Relaxed structures from a DFT study of interstitial C at the perfect 60° dislocation in Si (Fd-3m)

They can include metastable forms and reference structures, such as a clean host or a free molecule. Learned potentials proposed many of the starting structures, and made any amorphous part.

The defect in the dipole's cell (CSi576), relaxed in r2SCAN:
577
Lattice="18.2425 -18.9558 -1.0481 21.6862 18.9558 0.6063 0 0 15.3992" pbc="T T T"
Si 23.833 -0.397 -0.202
Si 25.98 0.441 -0.222
Si 17.625 -2.754 -0.069
Si 19.84 -16.195 0.018
Si 22.121 -15.398 0.025
Si 20.047 -6.716 0.045
Si 22.257 -5.921 0.037
Si 15.476 -3.588 0.004
Si 22.1 -3.556 -0.048
Si 24.308 -2.737 -0.036
Si 15.505 -15.414 0.082
Si 15.65 -13.065 0.148
Si 22.282 -13.029 0.071
Si 24.554 -12.266 0.106
Si 17.854 -12.239 0.095
Si 17.894 -9.881 0.109
Si 24.596 -9.871 0.099
Si 20.104 -9.079 0.079
Si 26.84 -6.641 0.101
Si 15.642 -5.939 0.087
Si 29.088 -3.288 0.1
Si 11.296 -3.177 0.143
Si 13.545 -9.132 0.186
Si 26.851 -9.068 0.151
Si 13.5 -6.818 0.15
Si 29.092 -5.745 0.154
Si 31.53 -2.587 0.284
Si 10.892 -0.928 0.329
Si 11.345 -9.855 0.36
Si 9.126 -6.141 0.489
Si 38.824 -0.418 0.524
Si 32.274 -0.293 0.481
Si 34.538 0.433 0.532
Si 6.911 -6.783 0.614
Si 9.142 -3.855 0.589
Si 4.992 -2.755 0.761
Si 34.972 2.764 0.755
Si 33.033 6.8 0.91
Si 5.438 -0.417 0.971
Si 7.711 0.31 1.037
Si 1.167 0.417 0.98
Si 30.781 3.939 1.031
Si 29.056 0.924 1.141
Si 8.404 2.62 1.13
Si 30.807 6.207 1.068
Si 28.597 9.868 1.161
Si 10.845 3.294 1.334
Si 10.844 5.749 1.284
Si 13.096 6.644 1.343
Si 26.435 6.828 1.348
Si 13.085 9.073 1.289
Si 26.395 9.143 1.315
Si 15.332 9.904 1.332
Si 15.363 12.318 1.3
Si 24.301 13.067 1.349
Si 28.639 3.172 1.354
Si 17.678 5.92 1.417
Si 24.296 5.938 1.396
Si 19.89 6.717 1.423
Si 19.835 9.082 1.388
Si 22.049 9.881 1.373
Si 22.093 12.242 1.388
Si 17.648 13.05 1.383
Si 17.803 15.422 1.421
Si 24.455 15.419 1.416
Si 15.625 2.731 1.484
Si 22.306 2.752 1.536
Si 17.833 3.554 1.504
Si 24.456 3.585 1.477
Si 20.105 16.201 1.46
Si 13.974 -0.452 1.668
Si 20.537 -0.409 1.709
Si 27.188 -0.285 1.736
Si 16.112 0.393 1.652
Si 22.714 0.409 1.712
Si 18.752 -3.564 1.871
Si 25.538 -3.493 1.919
Si 14.373 -2.802 1.923
Si 20.935 -2.757 1.854
Si 16.536 -16.229 1.983
Si 18.771 -15.392 1.953
Si 18.937 -13.032 2.008
Si 21.175 -12.233 1.997
Si 21.222 -9.866 2.003
Si 16.798 -9.091 2.04
Si 23.459 -9.076 2.014
Si 16.736 -6.738 2.012
Si 23.418 -6.696 1.973
Si 18.92 -5.924 1.962
Si 25.651 -5.878 2.003
Si 12.362 -3.901 2.049
Si 27.779 -2.601 1.966
Si 14.583 -12.252 2.081
Si 14.614 -9.916 2.104
Si 27.975 -9.916 2.094
Si 30.225 -6.61 2.102
Si 12.434 -6.182 2.129
Si 32.512 -5.861 2.198
Si 32.63 -3.472 2.219
Si 10.235 -9.152 2.325
Si 34.981 -2.745 2.325
Si 31.175 0.736 2.267
Si 10.228 -6.853 2.377
Si 35.519 -0.419 2.446
Si 8.123 -2.951 2.549
Si 37.787 0.391 2.46
Si 5.868 -5.978 2.57
Si 5.939 -3.647 2.657
Si 33.963 3.631 2.694
Si 10.846 -0.895 2.775
Si 31.762 2.946 2.836
Si 34.063 5.959 2.798
Si 2.201 -0.398 2.904
Si 4.487 0.404 2.94
Si 8.568 -0.669 2.958
Si 4.961 2.743 2.997
Si 29.708 6.862 3.037
Si 7.306 3.467 3.058
Si 7.424 5.859 3.087
Si 29.692 9.156 3.074
Si 9.712 6.603 3.186
Si 11.962 9.91 3.197
Si 25.31 9.937 3.236
Si 12.153 2.629 3.313
Si 14.288 5.884 3.288
Si 27.546 6.059 3.253
Si 16.519 6.709 3.321
Si 23.195 6.73 3.322
Si 16.474 9.095 3.27
Si 23.137 9.085 3.294
Si 18.716 9.876 3.307
Si 18.76 12.247 3.309
Si 25.342 12.262 3.263
Si 21.006 13.036 3.32
Si 25.553 2.801 3.421
Si 14.399 3.5 3.372
Si 21.179 3.564 3.444
Si 27.637 3.734 3.376
Si 21.009 5.923 3.357
Si 21.179 15.397 3.376
Si 23.428 16.222 3.367
Si 12.69 0.31 3.497
Si 18.995 2.753 3.451
Si 17.218 -0.42 3.617
Si 19.381 0.404 3.605
Si 23.912 -0.39 3.66
Si 26.077 0.487 3.657
Si 15.484 -3.598 3.847
Si 22.102 -3.552 3.799
Si 17.629 -2.763 3.785
Si 24.317 -2.738 3.815
Si 19.827 -16.194 3.868
Si 15.475 -15.425 3.914
Si 22.11 -15.393 3.873
Si 22.276 -13.027 3.919
Si 17.845 -12.247 3.941
Si 24.593 -9.872 3.946
Si 20.101 -9.082 3.926
Si 20.047 -6.717 3.89
Si 26.834 -6.649 3.949
Si 15.637 -5.953 3.941
Si 22.259 -5.92 3.884
Si 29.072 -3.312 3.943
Si 11.218 -2.995 3.859
Si 15.636 -13.072 3.983
Si 24.549 -12.265 3.953
Si 17.89 -9.887 3.957
Si 26.848 -9.074 4
Si 29.084 -5.762 4.001
Si 13.544 -9.179 4.063
Si 13.51 -6.869 4.054
Si 31.497 -2.64 4.134
Si 11.338 -9.901 4.213
Si 32.061 -0.308 4.173
Si 9.134 -6.094 4.33
Si 34.406 0.415 4.326
Si 9.133 -3.796 4.415
Si 38.812 -0.426 4.371
Si 6.926 -6.77 4.473
Si 5.012 -2.75 4.624
Si 34.935 2.737 4.574
Si 1.14 0.42 4.821
Si 30.812 3.781 4.85
Si 33.019 6.747 4.761
Si 5.543 -0.425 4.861
Si 30.809 6.078 4.904
Si 7.885 0.29 4.975
Si 8.439 2.626 4.99
Si 28.608 9.871 5.037
Si 10.85 5.751 5.138
Si 13.088 9.065 5.141
Si 26.395 9.167 5.141
Si 10.861 3.3 5.192
Si 24.301 5.944 5.247
Si 13.1 6.641 5.194
Si 26.431 6.856 5.15
Si 19.831 9.084 5.238
Si 15.343 9.865 5.194
Si 22.045 9.883 5.223
Si 22.09 12.244 5.239
Si 15.389 12.256 5.176
Si 17.66 13.025 5.243
Si 24.303 13.065 5.211
Si 15.613 2.729 5.331
Si 28.709 2.994 5.322
Si 24.459 3.59 5.341
Si 17.672 5.917 5.263
Si 19.885 6.716 5.275
Si 17.828 15.392 5.293
Si 24.467 15.42 5.28
Si 20.113 16.191 5.315
Si 22.307 2.758 5.383
Si 17.827 3.548 5.351
Si 13.843 -0.501 5.491
Si 20.538 -0.411 5.54
Si 16.009 0.38 5.487
Si 22.699 0.412 5.528
Si 27.216 -0.335 5.64
Si 18.752 -3.57 5.722
Si 20.932 -2.759 5.701
Si 16.504 -16.229 5.827
Si 18.75 -15.399 5.802
Si 21.167 -12.24 5.847
Si 23.409 -6.707 5.822
Si 18.924 -5.929 5.811
Si 12.289 -3.739 5.811
Si 25.527 -3.513 5.771
Si 14.375 -2.81 5.76
Si 27.774 -2.649 5.822
Si 18.926 -13.039 5.857
Si 14.594 -12.278 5.934
Si 21.215 -9.872 5.853
Si 27.973 -9.918 5.943
Si 16.798 -9.095 5.89
Si 23.453 -9.086 5.863
Si 16.741 -6.741 5.861
Si 12.383 -6.066 5.944
Si 25.642 -5.894 5.854
Si 14.627 -9.952 5.963
Si 30.221 -6.618 5.952
Si 32.513 -5.886 6.042
Si 32.634 -3.502 6.054
Si 10.239 -9.149 6.162
Si 10.217 -6.845 6.215
Si 34.974 -2.753 6.17
Si 31.353 0.632 6.169
Si 35.455 -0.414 6.251
Si 37.749 0.391 6.288
Si 29.064 0.871 6.336
Si 5.878 -5.957 6.42
Si 8.182 -2.949 6.423
Si 5.979 -3.627 6.518
Si 34.002 3.613 6.549
Si 34.074 5.941 6.649
Si 2.177 -0.393 6.729
Si 4.445 0.416 6.747
Si 31.829 2.88 6.697
Si 4.96 2.748 6.835
Si 8.771 -0.726 6.916
Si 7.305 3.48 6.896
Si 7.422 5.866 6.931
Si 29.743 6.767 6.895
Si 29.721 9.089 6.924
Si 9.71 6.605 7.034
Si 11.96 9.904 7.047
Si 14.284 5.871 7.141
Si 27.511 6.164 7.078
Si 16.48 9.066 7.13
Si 23.138 9.088 7.144
Si 25.324 9.91 7.095
Si 25.357 12.248 7.118
Si 12.154 2.594 7.172
Si 14.394 3.486 7.226
Si 27.602 3.885 7.159
Si 21.013 5.921 7.206
Si 16.518 6.688 7.176
Si 23.199 6.734 7.172
Si 18.714 9.866 7.163
Si 18.762 12.236 7.172
Si 21.003 13.031 7.174
Si 21.174 15.392 7.233
Si 23.414 16.227 7.213
Si 18.995 2.754 7.3
Si 25.578 2.786 7.266
Si 21.18 3.56 7.295
Si 17.217 -0.417 7.436
Si 12.752 0.28 7.419
Si 19.392 0.404 7.44
Si 23.793 -0.408 7.492
Si 25.931 0.424 7.475
Si 22.088 -3.563 7.645
Si 17.621 -2.76 7.629
Si 19.832 -16.197 7.709
Si 22.116 -15.401 7.72
Si 20.04 -6.723 7.742
Si 22.25 -5.928 7.734
Si 15.473 -3.597 7.702
Si 24.291 -2.745 7.656
Si 15.476 -15.429 7.784
Si 15.636 -13.08 7.846
Si 22.278 -13.033 7.767
Si 24.55 -12.272 7.804
Si 17.843 -12.248 7.793
Si 17.887 -9.89 7.807
Si 24.591 -9.878 7.797
Si 20.097 -9.086 7.777
Si 26.846 -9.08 7.85
Si 13.494 -6.838 7.849
Si 26.832 -6.656 7.799
Si 15.635 -5.951 7.785
Si 29.078 -3.319 7.799
Si 11.296 -3.179 7.842
Si 13.534 -9.159 7.883
Si 29.084 -5.77 7.854
Si 31.538 -2.689 7.977
Si 10.893 -0.93 8.028
Si 32.244 -0.39 8.029
Si 11.334 -9.893 8.056
Si 9.125 -6.141 8.188
Si 38.804 -0.419 8.207
Si 34.491 0.401 8.22
Si 6.913 -6.79 8.31
Si 9.141 -3.855 8.288
Si 4.987 -2.746 8.459
Si 34.937 2.734 8.452
Si 33.027 6.753 8.6
Si 5.438 -0.411 8.669
Si 7.712 0.311 8.736
Si 1.154 0.416 8.67
Si 28.938 0.873 8.75
Si 8.404 2.619 8.829
Si 30.871 3.633 8.758
Si 30.858 5.975 8.785
Si 28.6 9.857 8.856
Si 10.844 3.29 9.033
Si 10.842 5.742 8.983
Si 13.095 6.633 9.042
Si 26.442 6.812 9.05
Si 13.085 9.056 8.991
Si 26.399 9.132 9.015
Si 15.344 9.853 9.043
Si 15.385 12.24 9.026
Si 24.297 13.069 9.049
Si 28.653 3.118 9.07
Si 17.676 5.919 9.119
Si 24.298 5.935 9.097
Si 19.887 6.716 9.123
Si 19.832 9.08 9.09
Si 22.044 9.882 9.073
Si 22.09 12.242 9.089
Si 17.652 13.031 9.097
Si 24.454 15.421 9.117
Si 15.623 2.729 9.184
Si 22.312 2.75 9.235
Si 17.83 3.553 9.204
Si 24.465 3.581 9.176
Si 17.811 15.405 9.156
Si 20.105 16.195 9.169
Si 13.974 -0.455 9.368
Si 20.534 -0.41 9.414
Si 27.115 -0.342 9.424
Si 16.113 0.391 9.353
Si 22.712 0.406 9.421
Si 18.77 -15.395 9.646
Si 18.75 -3.567 9.57
Si 25.509 -3.516 9.606
Si 14.373 -2.806 9.622
Si 20.933 -2.759 9.554
Si 16.536 -16.229 9.677
Si 18.936 -13.033 9.704
Si 21.173 -12.238 9.694
Si 21.217 -9.871 9.7
Si 16.79 -9.099 9.738
Si 23.452 -9.086 9.711
Si 16.732 -6.745 9.71
Si 23.406 -6.708 9.669
Si 18.917 -5.928 9.66
Si 25.635 -5.899 9.699
Si 12.362 -3.906 9.746
Si 27.74 -2.647 9.655
Si 14.571 -12.274 9.782
Si 14.604 -9.933 9.803
Si 27.968 -9.93 9.794
Si 30.212 -6.64 9.803
Si 12.432 -6.189 9.825
Si 30.958 0.271 9.839
Si 32.506 -5.914 9.888
Si 32.606 -3.543 9.926
Si 10.236 -9.164 10.016
Si 34.949 -2.75 10.041
Si 10.227 -6.863 10.072
Si 35.513 -0.424 10.129
Si 37.781 0.384 10.149
Si 8.123 -2.95 10.248
Si 5.864 -5.967 10.257
Si 5.937 -3.639 10.35
Si 33.926 3.584 10.409
Si 10.847 -0.897 10.473
Si 34.042 5.924 10.498
Si 2.193 -0.396 10.597
Si 4.481 0.405 10.637
Si 8.569 -0.668 10.657
Si 31.784 2.636 10.732
Si 4.957 2.742 10.694
Si 29.73 6.805 10.695
Si 29.703 9.113 10.745
Si 7.303 3.463 10.756
Si 7.42 5.853 10.786
Si 9.708 6.594 10.884
Si 11.956 9.892 10.895
Si 25.309 9.935 10.93
Si 12.151 2.627 11.014
Si 14.286 5.881 10.991
Si 27.56 6.033 10.951
Si 16.519 6.7 11.031
Si 23.192 6.729 11.019
Si 16.477 9.082 10.99
Si 23.136 9.084 10.991
Si 18.716 9.869 11.013
Si 18.763 12.239 11.02
Si 25.342 12.262 10.96
Si 21.007 13.035 11.024
Si 25.562 2.79 11.119
Si 14.397 3.498 11.073
Si 21.177 3.562 11.14
Si 27.655 3.705 11.091
Si 21.007 5.921 11.056
Si 21.182 15.396 11.081
Si 23.429 16.223 11.069
C 31.293 -0.796 11.244
Si 12.69 0.308 11.196
Si 18.994 2.753 11.15
Si 17.22 -0.419 11.32
Si 19.383 0.405 11.311
Si 23.924 -0.391 11.371
Si 26.094 0.481 11.371
Si 15.485 -3.598 11.547
Si 22.104 -3.549 11.499
Si 17.631 -2.763 11.486
Si 24.318 -2.74 11.515
Si 19.829 -16.195 11.562
Si 22.11 -15.396 11.571
Si 15.558 -15.345 11.619
Si 22.273 -13.032 11.618
Si 17.875 -12.215 11.64
Si 24.582 -9.886 11.646
Si 20.112 -9.069 11.625
Si 20.052 -6.708 11.59
Si 26.808 -6.683 11.646
Si 15.639 -5.952 11.64
Si 22.262 -5.916 11.584
Si 29.005 -3.394 11.613
Si 11.219 -2.997 11.556
Si 31.314 -2.563 11.649
Si 15.674 -13.015 11.688
Si 24.543 -12.274 11.652
Si 17.903 -9.864 11.656
Si 26.832 -9.095 11.698
Si 29.043 -5.811 11.692
Si 13.545 -9.177 11.761
Si 13.511 -6.868 11.752
Si 11.339 -9.899 11.909
Si 9.135 -6.096 12.023
Si 32.321 0.458 12.017
Si 6.923 -6.764 12.149
Si 9.134 -3.797 12.112
Si 38.812 -0.426 12.064
Si 34.647 0.591 12.058
Si 5.014 -2.75 12.323
Si 35.042 2.877 12.299
Si 1.139 0.422 12.516
Si 33.019 6.749 12.46
Si 5.539 -0.424 12.558
Si 30.8 3.797 12.576
Si 30.805 6.093 12.594
Si 7.882 0.29 12.674
Si 8.437 2.626 12.69
Si 28.604 9.881 12.693
Si 10.849 5.75 12.839
Si 26.432 6.852 12.837
Si 13.085 9.066 12.845
Si 26.396 9.164 12.83
Si 10.86 3.3 12.892
Si 24.301 5.942 12.939
Si 13.098 6.641 12.896
Si 19.833 9.08 12.941
Si 15.338 9.875 12.906
Si 22.047 9.882 12.923
Si 22.093 12.243 12.94
Si 15.376 12.272 12.888
Si 17.652 13.031 12.945
Si 24.305 13.066 12.909
Si 15.613 2.73 13.031
Si 24.453 3.587 13.031
Si 17.673 5.916 12.971
Si 19.886 6.714 12.976
Si 17.82 15.399 12.994
Si 24.47 15.42 12.979
Si 20.109 16.191 13.015
Si 22.304 2.756 13.078
Si 28.71 2.99 13.06
Si 17.827 3.548 13.054
Si 13.842 -0.499 13.191
Si 20.549 -0.409 13.245
Si 16.008 0.381 13.188
Si 22.713 0.412 13.237
Si 18.759 -3.564 13.425
Si 20.94 -2.756 13.405
Si 27.284 -0.325 13.35
Si 16.536 -16.218 13.53
Si 18.773 -15.393 13.504
Si 21.175 -12.236 13.549
Si 23.411 -6.702 13.524
Si 18.931 -5.921 13.512
Si 12.29 -3.735 13.509
Si 25.532 -3.507 13.474
Si 14.376 -2.807 13.459
Si 27.78 -2.652 13.512
Si 18.937 -13.031 13.558
Si 14.616 -12.243 13.64
Si 21.219 -9.867 13.553
Si 27.973 -9.911 13.644
Si 16.81 -9.078 13.591
Si 23.456 -9.083 13.564
Si 16.748 -6.727 13.562
Si 30.216 -6.597 13.645
Si 12.385 -6.059 13.641
Si 25.644 -5.892 13.554
Si 14.639 -9.924 13.666
Si 32.482 -5.765 13.706
Si 32.554 -3.321 13.666
Si 34.948 -2.703 13.842
Si 10.24 -9.141 13.858
Si 10.22 -6.838 13.911
Si 35.523 -0.387 13.982
Si 37.796 0.398 14.001
Si 5.882 -5.963 14.112
Si 8.184 -2.951 14.121
Si 29.128 0.885 14.092
Si 31.43 0.874 14.084
Si 5.981 -3.632 14.213
Si 34.033 3.682 14.274
Si 2.174 -0.392 14.428
Si 4.444 0.414 14.448
Si 34.094 5.997 14.36
Si 4.958 2.747 14.536
Si 31.821 3.11 14.501
Si 29.709 6.853 14.55
Si 8.769 -0.727 14.615
Si 7.304 3.481 14.597
Si 7.422 5.868 14.632
Si 29.7 9.153 14.594
Si 9.711 6.61 14.735
Si 11.962 9.92 14.747
Si 14.284 5.875 14.843
Si 27.502 6.182 14.774
Si 16.476 9.079 14.836
Si 23.142 9.087 14.841
Si 25.327 9.911 14.787
Si 25.361 12.249 14.813
Si 12.154 2.597 14.873
Si 14.395 3.489 14.926
Si 27.564 3.901 14.857
Si 21.016 5.921 14.905
Si 16.516 6.697 14.881
Si 23.202 6.733 14.867
Si 18.714 9.869 14.862
Si 18.761 12.239 14.867
Si 21.004 13.032 14.872
Si 21.176 15.393 14.929
Si 23.416 16.227 14.912
Si 18.997 2.754 14.999
Si 25.559 2.792 14.959
Si 21.181 3.561 14.992
Si 17.219 -0.413 15.135
Si 12.751 0.282 15.119
Si 19.394 0.406 15.139
